Relaxed structures: Fm-3m KF(100) on P63/mmc LiO(11-20)

6 cells of KF(100) on 2 of LiO(11-20), with [011] along [0001]; the film is strained by +1.3% and −4.0% in the plane and +0.7% along its normal. The learned potential PET-MAD placed the film on the substrate, for up to three pairs of terminations. DFT then relaxed up to 6 Å on each side of the interface, with the rest of the substrate held and the rest of the film rigid, and the same atoms of each slab alone.

The interface (42 F, 42 K, 88 Li and 88 O atoms), relaxed in r2SCAN+rVV10:
260
Lattice="0 7.5624 0 -10.7403 0 0 0 0 48" pbc="T T F"
Li -7.5 1.89 7.021
Li -2.13 1.89 7.021
Li -8.604 5.669 7.022
Li -3.233 5.669 7.022
O -9.163 1.129 7.073
O -3.793 1.129 7.073
O -9.161 2.653 7.067
O -3.791 2.653 7.067
O -6.938 4.911 7.069
O -1.567 4.911 7.069
O -6.941 6.433 7.064
O -1.571 6.433 7.064
Li -5.371 0.001 7.23
Li -0.001 0.001 7.23
Li -10.738 3.781 7.232
Li -5.368 3.781 7.232
Li -8.059 0.004 8.537
Li -2.689 0.004 8.537
O -6.377 1.132 8.508
O -1.006 1.132 8.508
O -6.374 2.649 8.508
O -1.004 2.649 8.508
Li -8.053 3.78 8.54
Li -2.683 3.78 8.54
O -9.728 4.912 8.506
O -4.358 4.912 8.506
O -9.732 6.43 8.507
O -4.362 6.43 8.507
Li -9.923 1.892 8.611
Li -4.553 1.892 8.611
Li -6.184 5.673 8.609
Li -0.813 5.673 8.609
O -8.984 1.125 10.128
O -3.614 1.125 10.128
Li -7.198 1.89 10.11
Li -1.828 1.89 10.11
O -8.982 2.655 10.127
O -3.612 2.655 10.127
O -7.123 4.906 10.127
O -1.753 4.906 10.127
Li -8.912 5.672 10.109
Li -3.542 5.672 10.109
O -7.125 6.437 10.127
O -1.755 6.437 10.127
Li -5.374 0.002 10.172
Li -0.003 0.002 10.172
Li -5.371 3.781 10.173
Li -0.001 3.781 10.173
Li -8.055 0 11.656
Li -2.685 0 11.656
O -6.265 1.121 11.656
O -0.895 1.121 11.656
Li -9.845 1.891 11.656
Li -4.475 1.891 11.656
O -6.265 2.66 11.656
O -0.895 2.66 11.656
Li -8.055 3.781 11.656
Li -2.685 3.781 11.656
O -9.845 4.902 11.656
O -4.475 4.902 11.656
Li -6.265 5.672 11.656
Li -0.895 5.672 11.656
O -9.845 6.441 11.656
O -4.475 6.441 11.656
Li -5.37 0 13.207
Li 0 0 13.207
O -8.95 1.121 13.207
O -3.58 1.121 13.207
Li -7.16 1.891 13.207
Li -1.79 1.891 13.207
O -8.95 2.66 13.207
O -3.58 2.66 13.207
Li -5.37 3.781 13.207
Li 0 3.781 13.207
O -7.16 4.902 13.207
O -1.79 4.902 13.207
Li -8.95 5.672 13.207
Li -3.58 5.672 13.207
O -7.16 6.441 13.207
O -1.79 6.441 13.207
Li -8.055 0 14.757
Li -2.685 0 14.757
O -6.265 1.121 14.757
O -0.895 1.121 14.757
Li -9.845 1.891 14.757
Li -4.475 1.891 14.757
O -6.265 2.66 14.757
O -0.895 2.66 14.757
Li -8.055 3.781 14.757
Li -2.685 3.781 14.757
O -9.845 4.902 14.757
O -4.475 4.902 14.757
Li -6.265 5.672 14.757
Li -0.895 5.672 14.757
O -9.845 6.441 14.757
O -4.475 6.441 14.757
Li -5.37 0 16.307
Li 0 0 16.307
O -8.95 1.121 16.307
O -3.58 1.121 16.307
Li -7.16 1.891 16.307
Li -1.79 1.891 16.307
O -8.95 2.66 16.307
O -3.58 2.66 16.307
Li -5.37 3.781 16.307
Li 0 3.781 16.307
O -7.16 4.902 16.307
O -1.79 4.902 16.307
Li -8.95 5.672 16.307
Li -3.58 5.672 16.307
O -7.16 6.441 16.307
O -1.79 6.441 16.307
Li -8.055 0 17.857
Li -2.685 0 17.857
O -6.265 1.121 17.857
O -0.895 1.121 17.857
Li -9.845 1.891 17.857
Li -4.475 1.891 17.857
O -6.265 2.66 17.857
O -0.895 2.66 17.857
Li -8.055 3.781 17.857
Li -2.685 3.781 17.857
O -9.845 4.902 17.857
O -4.475 4.902 17.857
Li -6.265 5.672 17.857
Li -0.895 5.672 17.857
O -9.845 6.441 17.857
O -4.475 6.441 17.857
Li -0.005 0.021 19.349
Li -5.369 7.543 19.349
O -8.975 1.124 19.393
O -3.632 1.126 19.39
Li -1.853 1.892 19.386
O -8.975 2.657 19.393
O -3.631 2.656 19.389
Li -5.371 3.799 19.352
Li -0.003 3.763 19.35
O -7.136 4.907 19.393
O -1.739 4.907 19.39
Li -3.519 5.672 19.387
O -7.136 6.439 19.392
O -1.739 6.437 19.39
Li -7.186 1.891 19.467
Li -8.926 5.673 19.47
O -1 1.135 20.935
Li -9.911 1.89 20.897
Li -4.542 1.893 20.937
O -1 2.647 20.936
O -4.372 4.918 20.938
Li -6.202 5.674 20.898
Li -0.829 5.673 20.939
O -4.373 6.43 20.936
Li -2.688 0.001 20.989
Li -2.687 3.784 20.99
Li -8.057 0.005 21.087
O -6.381 1.14 21.104
O -6.376 2.652 21.091
Li -8.055 3.781 21.087
O -9.733 4.914 21.099
O -9.731 6.426 21.106
Li -0.093 0.015 22.203
Li -5.284 3.797 22.201
Li -0.091 3.766 22.202
Li -5.282 7.553 22.201
O -9.251 1.126 22.488
O -3.693 1.132 22.459
O -9.248 2.652 22.487
O -3.694 2.653 22.459
O -6.866 4.914 22.488
O -1.679 4.912 22.46
O -6.864 6.439 22.489
O -1.681 6.433 22.46
Li -1.956 1.893 22.565
Li -3.418 5.674 22.569
Li -8.473 5.681 22.947
Li -7.652 1.887 22.967
F -1.035 1.895 24.219
F -4.342 5.674 24.222
K -2.692 0.005 24.844
K -2.691 3.783 24.845
F -7.777 1.894 24.903
F -8.348 5.679 24.895
K -9.922 0.132 25.002
K -9.924 3.664 24.997
K -6.203 3.914 25
K -6.202 7.438 25
F -4.578 1.895 25.327
F -0.811 5.678 25.331
K -7.965 1.894 27.625
K -8.169 5.676 27.624
F -2.697 0.005 27.687
F -9.851 0.11 27.67
K -4.511 1.895 27.749
K -0.964 1.895 27.723
F -9.851 3.679 27.666
F -2.697 3.785 27.687
F -6.284 3.892 27.668
K -4.428 5.675 27.722
F -6.283 7.46 27.667
K -0.884 5.676 27.751
K -9.857 0.005 30.346
K -6.277 0.005 30.346
K -2.697 0.005 30.346
F -8.068 1.895 30.346
F -4.487 1.895 30.346
F -0.907 1.895 30.346
K -9.857 3.786 30.346
K -6.277 3.786 30.346
K -2.697 3.786 30.346
F -8.068 5.677 30.346
F -4.487 5.677 30.346
F -0.907 5.677 30.346
F -9.857 0.005 33.001
F -6.277 0.005 33.001
F -2.697 0.005 33.001
K -8.068 1.895 33.001
K -4.487 1.895 33.001
K -0.907 1.895 33.001
F -9.857 3.786 33.001
F -6.277 3.786 33.001
F -2.697 3.786 33.001
K -8.068 5.677 33.001
K -4.487 5.677 33.001
K -0.907 5.677 33.001
K -9.857 0.005 35.657
K -6.277 0.005 35.657
K -2.697 0.005 35.657
F -8.068 1.895 35.657
F -4.487 1.895 35.657
F -0.907 1.895 35.657
K -9.857 3.786 35.657
K -6.277 3.786 35.657
K -2.697 3.786 35.657
F -8.068 5.677 35.657
F -4.487 5.677 35.657
F -0.907 5.677 35.657
F -9.853 0.01 38.325
F -6.273 0.01 38.325
F -2.692 0.01 38.325
K -8.058 1.903 38.314
K -4.478 1.903 38.314
K -0.898 1.903 38.314
F -9.853 3.791 38.325
F -6.273 3.791 38.325
F -2.692 3.791 38.325
K -8.058 5.684 38.314
K -4.478 5.684 38.314
K -0.898 5.684 38.314
F -8.068 1.894 40.95
F -4.487 1.894 40.95
F -0.907 1.894 40.95
F -8.068 5.675 40.95
F -4.487 5.675 40.95
F -0.907 5.675 40.95
K -9.857 0.004 40.973
K -6.277 0.004 40.973
K -2.697 0.004 40.973
K -9.857 3.786 40.973
K -6.277 3.786 40.973
K -2.697 3.786 40.973

The strained slab of Fm-3m KF(100) alone (42 F and 42 K atoms), relaxed in r2SCAN+rVV10:
84
Lattice="0 7.5624 0 -10.7403 0 0 0 0 30.24" pbc="T T F"
K -9.859 0.006 7.146
K -6.278 0.004 7.145
K -9.858 3.786 7.146
K -6.278 3.787 7.146
K -2.698 3.786 7.149
K -2.698 0.005 7.151
F -8.063 1.895 7.171
F -4.49 1.895 7.164
F -0.908 1.895 7.169
F -8.074 5.676 7.171
F -4.489 5.676 7.169
F -0.907 5.676 7.163
F -9.861 0.006 9.802
F -6.279 0.006 9.802
F -2.7 0.007 9.802
K -8.067 1.897 9.813
K -4.491 1.897 9.81
K -0.91 1.897 9.817
F -9.861 3.788 9.802
F -6.279 3.788 9.803
F -2.7 3.788 9.802
K -8.071 5.678 9.813
K -4.487 5.678 9.817
K -0.907 5.678 9.81
K -9.858 0.006 12.467
K -6.278 0.006 12.467
K -2.698 0.006 12.467
F -8.068 1.896 12.467
F -4.488 1.896 12.467
F -0.908 1.896 12.467
K -9.858 3.787 12.467
K -6.278 3.787 12.467
K -2.698 3.787 12.467
F -8.068 5.677 12.467
F -4.488 5.677 12.467
F -0.908 5.677 12.467
F -9.858 0.006 15.123
F -6.278 0.006 15.123
F -2.698 0.006 15.123
K -8.068 1.896 15.123
K -4.488 1.896 15.123
K -0.908 1.896 15.123
F -9.858 3.787 15.123
F -6.278 3.787 15.123
F -2.698 3.787 15.123
K -8.068 5.677 15.123
K -4.488 5.677 15.123
K -0.908 5.677 15.123
K -9.858 0.006 17.779
K -6.278 0.006 17.779
K -2.698 0.006 17.779
F -8.068 1.896 17.779
F -4.488 1.896 17.779
F -0.908 1.896 17.779
K -9.858 3.787 17.779
K -6.278 3.787 17.779
K -2.698 3.787 17.779
F -8.068 5.677 17.779
F -4.488 5.677 17.779
F -0.908 5.677 17.779
F -9.853 0.011 20.447
F -6.273 0.011 20.447
F -2.693 0.011 20.447
K -8.059 1.903 20.436
K -4.479 1.903 20.436
K -0.899 1.903 20.436
F -9.853 3.792 20.447
F -6.273 3.792 20.447
F -2.693 3.792 20.447
K -8.059 5.685 20.436
K -4.479 5.685 20.436
K -0.899 5.685 20.436
K -9.858 0.005 23.095
K -6.278 0.005 23.095
K -2.698 0.005 23.095
F -8.068 1.895 23.071
F -4.488 1.895 23.071
F -0.908 1.895 23.071
K -9.858 3.786 23.095
K -6.278 3.786 23.095
K -2.698 3.786 23.095
F -8.068 5.676 23.071
F -4.488 5.676 23.071
F -0.908 5.676 23.071
